Relaxed surfaces of LaCo4B4 (P42/n)

Miller indices refer to the conventional cell with roughly a = 7.2 Å, c = 3.8 Å. A slab's termination, or an adsorbate's site, needn't be the most stable one. Unless it was free, the lattice is the bulk crystal's, which may come from another functional.

A (100) slab (32 B, 32 Co and 8 La atoms), relaxed in r2SCAN:
72
Lattice="7.0904 0 0 0 7.5308 0 0 0 29.8209" pbc="T T F"
La 5.353 6.891 7.916
Co 0.911 0.462 8.948
B 3.048 0.504 9.045
Co 2.582 2.373 9.047
Co 0.961 4.251 8.978
B 3.072 4.262 9.013
Co 2.616 6.15 9.006
B 0.573 2.377 9.181
B 0.61 6.133 9.196
B 6.434 1.325 9.834
B 6.477 5.086 9.899
B 4.036 3.219 10.072
B 3.904 6.975 10.224
Co 4.512 1.329 10.364
Co 4.526 5.112 10.385
Co 6.231 3.203 10.475
Co 6.249 6.972 10.56
La 1.74 0.978 11.403
La 1.784 4.71 11.401
Co 4.361 3.238 12.178
Co 4.324 7.006 12.195
Co 6.125 1.337 12.367
Co 6.135 5.12 12.362
B 6.702 3.22 12.459
B 6.744 6.987 12.523
B 4.161 1.351 12.77
B 4.175 5.11 12.776
B 2.924 2.453 13.476
B 2.921 6.217 13.483
B 0.305 0.565 13.783
B 0.306 4.319 13.76
Co 0.956 2.443 13.913
Co 0.953 6.201 13.927
Co 2.784 0.56 14.106
Co 2.783 4.325 14.1
La 5.322 2.795 14.899
La 5.314 6.561 14.922
Co 0.762 0.56 15.721
Co 0.762 4.325 15.715
Co 2.592 2.436 15.894
Co 2.589 6.208 15.908
B 3.24 4.33 16.038
B 3.24 0.553 16.061
B 0.624 2.452 16.338
B 0.622 6.219 16.345
B 6.461 1.345 17.045
B 6.475 5.116 17.05
B 3.892 3.222 17.298
B 3.934 6.985 17.362
Co 4.5 1.355 17.459
Co 4.511 5.102 17.454
Co 6.311 3.24 17.626
Co 6.275 7.003 17.643
La 1.761 0.944 18.42
La 1.805 4.744 18.418
Co 4.387 3.206 19.26
Co 4.404 6.968 19.346
Co 6.109 1.346 19.436
Co 6.124 5.095 19.457
B 6.732 3.21 19.597
B 6.6 6.984 19.749
B 4.159 1.321 19.922
B 4.201 5.091 19.986
B 2.935 2.368 20.625
B 2.973 6.143 20.64
B 0.473 0.497 20.808
Co 2.584 0.486 20.842
Co 0.929 2.384 20.815
B 0.497 4.269 20.776
Co 0.963 6.139 20.774
Co 2.635 4.227 20.873
La 5.283 3.126 21.905

A (100) slab (16 B, 16 Co and 4 La atoms), relaxed in r2SCAN with the first 14 atoms held:
36
Lattice="3.7654 0 0 0 7.0904 0 0 0 29.003" pbc="T T F"
B 1.329 0.631 11.988
B 2.436 6.459 12.652
B 0.553 3.877 12.951
Co 2.428 4.5 13.087
Co 0.545 6.323 13.275
La 2.824 1.773 14.093
Co 0.545 4.312 14.91
Co 2.428 6.136 15.098
B 0.553 6.758 15.234
B 2.436 4.176 15.533
B 1.329 2.914 16.197
B 3.212 0.332 16.496
Co 1.337 0.955 16.632
Co 3.22 2.778 16.82
Co 0.469 4.515 8.238
Co 2.361 6.15 8.293
B 0.48 6.616 8.275
B 2.368 4.132 8.431
B 1.314 2.913 9.077
B 3.204 0.522 9.268
Co 1.326 0.974 9.621
Co 3.197 2.677 9.692
La 0.91 5.325 10.59
Co 3.221 0.822 11.39
Co 1.34 2.587 11.547
B 3.215 3.165 11.668
La 0.954 5.325 17.615
Co 3.184 0.812 18.469
Co 1.322 2.553 18.696
B 3.2 3.178 18.806
B 1.307 0.637 19.184
B 2.374 6.467 19.814
B 0.505 4.022 20.029
Co 2.383 4.48 20.05
Co 0.472 6.186 20.153
La 3.122 1.696 21.131

A (110) slab (48 B, 48 Co and 12 La atoms), relaxed in r2SCAN:
108
Lattice="7.5308 0 0 0 10.0274 0 0 0 30.6811" pbc="T T F"
La 2.836 0.093 7.869
La 0.929 5.107 7.869
B 1.36 2.501 8.715
B 5.109 2.516 8.75
B 2.405 7.515 8.715
B 6.187 7.53 8.75
Co 3.224 2.557 9.243
Co 7.01 2.581 9.222
Co 0.541 7.57 9.243
Co 4.286 7.595 9.222
B 3.229 4.397 9.964
B 0.536 9.41 9.964
B 6.996 4.321 10.144
B 4.3 9.335 10.144
Co 1.352 1.203 10.185
Co 2.414 6.217 10.185
B 6.978 0.727 10.32
Co 5.112 1.234 10.256
B 4.318 5.741 10.32
Co 6.185 6.248 10.256
Co 5.108 3.817 10.356
Co 6.188 8.831 10.356
B 3.219 0.695 10.511
Co 1.365 3.806 10.466
B 0.546 5.709 10.511
Co 2.4 8.82 10.466
Co 7.006 2.372 11.646
Co 4.29 7.386 11.646
Co 3.216 2.353 11.667
Co 0.55 7.366 11.667
B 5.101 2.714 12.109
B 6.195 7.728 12.109
B 1.335 2.738 12.193
B 2.43 7.752 12.193
La 0.866 0.007 12.788
La 2.9 5.021 12.788
La 6.628 5.006 12.834
La 4.668 10.019 12.834
B 2.434 2.297 13.539
B 6.191 2.295 13.515
B 1.332 7.31 13.539
B 5.105 7.309 13.515
Co 0.541 2.629 14.074
Co 4.317 2.636 14.062
Co 3.224 7.643 14.074
Co 6.979 7.649 14.062
B 0.553 4.331 15.139
B 4.318 4.332 15.143
B 3.212 9.344 15.139
B 6.978 9.346 15.143
Co 2.424 1.212 15.21
Co 6.19 1.219 15.215
Co 1.341 6.226 15.21
Co 5.106 6.232 15.215
B 0.553 0.681 15.538
B 4.319 0.683 15.542
Co 2.424 3.795 15.466
Co 6.19 3.801 15.471
B 3.213 5.695 15.538
B 6.978 5.697 15.542
Co 1.341 8.809 15.466
Co 5.106 8.815 15.471
Co 0.552 2.378 16.619
Co 4.307 2.384 16.607
Co 3.214 7.392 16.619
Co 6.99 7.398 16.607
B 6.199 2.717 17.142
B 5.097 7.731 17.142
B 2.426 2.718 17.166
B 1.339 7.732 17.166
La 2.863 0.008 17.847
La 0.902 5.022 17.847
La 4.631 5.007 17.893
La 6.665 10.02 17.893
B 5.101 2.276 18.488
B 6.196 7.289 18.488
B 1.335 2.299 18.572
B 2.43 7.313 18.572
Co 3.241 2.641 19.035
Co 6.981 2.661 19.014
Co 0.525 7.655 19.035
Co 4.315 7.675 19.014
Co 5.131 1.207 20.215
B 6.984 4.319 20.17
Co 6.165 6.221 20.215
B 4.312 9.332 20.17
Co 1.342 1.196 20.325
Co 2.423 6.21 20.325
Co 1.346 3.78 20.425
B 3.213 4.287 20.361
Co 2.419 8.794 20.425
B 0.552 9.3 20.361
B 3.231 0.692 20.537
Co 5.117 3.811 20.496
B 0.535 5.706 20.537
Co 6.179 8.824 20.496
B 6.995 0.617 20.717
B 4.301 5.631 20.717
Co 6.99 2.457 21.438
Co 4.306 7.471 21.438
Co 3.245 2.432 21.46
Co 0.521 7.446 21.46
B 1.343 2.498 21.931
B 2.422 7.512 21.931
B 5.126 2.513 21.966
B 6.171 7.526 21.966
La 6.601 4.921 22.812
La 4.695 9.935 22.812

A (310) slab (40 B, 40 Co and 10 La atoms), relaxed in r2SCAN:
90
Lattice="3.7654 0 0 0 22.4219 0 0 0 25.8217" pbc="T T F"
B 0.504 8.372 8.085
B 3.262 19.583 8.085
B 2.388 0.702 8.164
Co 2.378 7.925 8.239
B 1.377 11.913 8.164
Co 1.387 19.136 8.239
La 2.956 3.449 8.271
La 0.81 14.66 8.271
Co 0.516 0.598 8.606
Co 0.462 6.277 8.599
Co 3.249 11.809 8.606
Co 3.304 17.488 8.599
B 3.231 9.617 8.756
B 0.534 20.828 8.756
B 2.365 6.11 8.989
Co 1.36 10.149 8.972
B 1.4 17.321 8.989
Co 2.406 21.36 8.972
B 1.295 5.099 9.952
B 2.471 16.31 9.952
B 0.526 1.778 10.142
B 3.239 12.989 10.142
Co 2.396 1.117 10.243
Co 1.369 12.328 10.243
Co 3.181 5.12 10.691
La 0.918 7.859 10.725
Co 3.247 10.524 10.706
Co 0.584 16.331 10.691
La 2.847 19.07 10.725
Co 0.518 21.735 10.706
Co 1.321 3.416 11.007
Co 2.444 14.627 11.007
B 3.191 2.837 11.057
B 0.574 14.048 11.057
B 1.357 10.573 11.28
B 2.408 21.784 11.28
B 2.453 9.606 12.345
B 1.313 20.817 12.345
B 3.206 6.205 12.399
B 0.559 17.415 12.399
Co 1.329 5.577 12.473
Co 2.437 16.788 12.473
Co 3.201 3.806 12.824
Co 0.565 15.017 12.824
La 0.831 1.121 12.911
La 2.935 12.332 12.911
Co 0.565 9.647 12.998
Co 3.201 20.858 12.998
Co 2.437 7.876 13.348
Co 1.329 19.087 13.348
B 0.559 7.249 13.423
B 3.206 18.46 13.423
B 1.313 3.847 13.477
B 2.453 15.058 13.477
B 2.408 2.88 14.542
B 1.357 14.091 14.542
Co 2.444 10.037 14.815
B 0.574 10.616 14.765
Co 1.321 21.248 14.815
B 3.191 21.827 14.765
Co 0.518 2.929 15.115
La 2.847 5.594 15.097
Co 0.584 8.333 15.131
Co 3.247 14.14 15.115
La 0.918 16.805 15.097
Co 3.181 19.544 15.131
Co 2.396 1.125 15.579
Co 1.369 12.336 15.579
B 0.526 0.464 15.679
B 3.239 11.675 15.679
B 2.471 8.354 15.87
B 1.295 19.565 15.87
Co 2.406 3.304 16.849
B 1.4 7.343 16.833
Co 1.36 14.515 16.849
B 2.365 18.554 16.833
B 0.534 3.836 17.066
B 3.231 15.047 17.066
Co 0.516 1.644 17.215
Co 3.304 7.176 17.223
Co 3.249 12.855 17.215
Co 0.462 18.387 17.223
Co 1.387 5.528 17.583
La 0.81 10.004 17.551
Co 2.378 16.739 17.583
La 2.956 21.215 17.551
B 2.388 1.54 17.658
B 3.262 5.081 17.736
B 1.377 12.751 17.658
B 0.504 16.292 17.736

A (130) slab (40 B, 40 Co and 10 La atoms), relaxed in r2SCAN:
90
Lattice="3.7654 0 0 0 22.4219 0 0 0 25.9351" pbc="T T F"
B 3.229 0.378 8.213
B 0.536 11.589 8.213
B 2.388 4.007 8.29
Co 0.492 4.441 8.252
B 1.378 15.218 8.29
Co 3.274 15.652 8.252
La 2.966 8.954 8.378
La 0.799 20.165 8.378
Co 1.351 0.606 8.646
B 1.333 2.658 8.575
Co 2.414 11.817 8.646
B 2.433 13.869 8.575
Co 2.383 6.007 8.741
Co 1.383 17.218 8.741
B 0.507 6.436 8.883
B 3.259 17.647 8.883
Co 3.217 2.238 9.058
Co 0.549 13.448 9.058
Co 0.535 11.112 10.126
Co 3.23 22.323 10.126
B 3.214 6.89 10.28
B 0.552 18.101 10.28
B 2.429 10.752 10.523
B 1.336 21.963 10.523
Co 1.332 7.419 10.619
Co 2.433 18.63 10.619
La 0.994 4.457 10.77
B 1.33 9.368 10.783
La 2.771 15.668 10.77
B 2.436 20.579 10.783
Co 1.346 1.571 10.872
Co 2.419 12.782 10.872
B 3.222 2.097 11.137
B 0.543 13.308 11.137
Co 3.215 9.031 11.337
Co 0.55 20.242 11.337
Co 3.225 6.645 12.292
Co 0.54 17.856 12.292
B 0.548 2.34 12.584
B 3.218 13.551 12.584
B 1.33 6.312 12.824
B 2.435 17.523 12.824
Co 2.434 2.894 12.913
Co 1.332 14.104 12.913
La 2.742 0 12.968
Co 1.332 8.317 13.023
La 1.024 11.211 12.968
Co 2.434 19.528 13.023
B 2.435 4.899 13.111
B 1.33 16.11 13.111
B 3.218 8.871 13.351
B 0.548 20.082 13.351
Co 0.54 4.566 13.643
Co 3.225 15.777 13.643
Co 0.55 2.18 14.598
Co 3.215 13.391 14.598
B 0.543 9.114 14.798
B 3.222 20.325 14.798
Co 2.419 9.64 15.063
Co 1.346 20.851 15.063
B 2.436 1.843 15.152
La 2.771 6.754 15.165
B 1.33 13.054 15.152
La 0.994 17.965 15.165
Co 2.433 3.792 15.316
Co 1.332 15.003 15.316
B 1.336 0.459 15.412
B 2.429 11.67 15.412
B 0.552 4.321 15.655
B 3.214 15.532 15.655
Co 3.23 0.099 15.809
Co 0.535 11.309 15.809
Co 0.549 8.973 16.877
Co 3.217 20.184 16.877
B 3.259 4.775 17.052
B 0.507 15.986 17.052
Co 1.383 5.204 17.195
Co 2.383 16.415 17.195
Co 2.414 10.605 17.289
Co 1.351 21.816 17.289
B 2.433 8.553 17.36
B 1.333 19.764 17.36
La 0.799 2.257 17.557
B 1.378 7.204 17.645
La 2.966 13.468 17.557
B 2.388 18.415 17.645
Co 3.274 6.77 17.683
B 0.536 10.833 17.722
Co 0.492 17.981 17.683
B 3.229 22.044 17.722
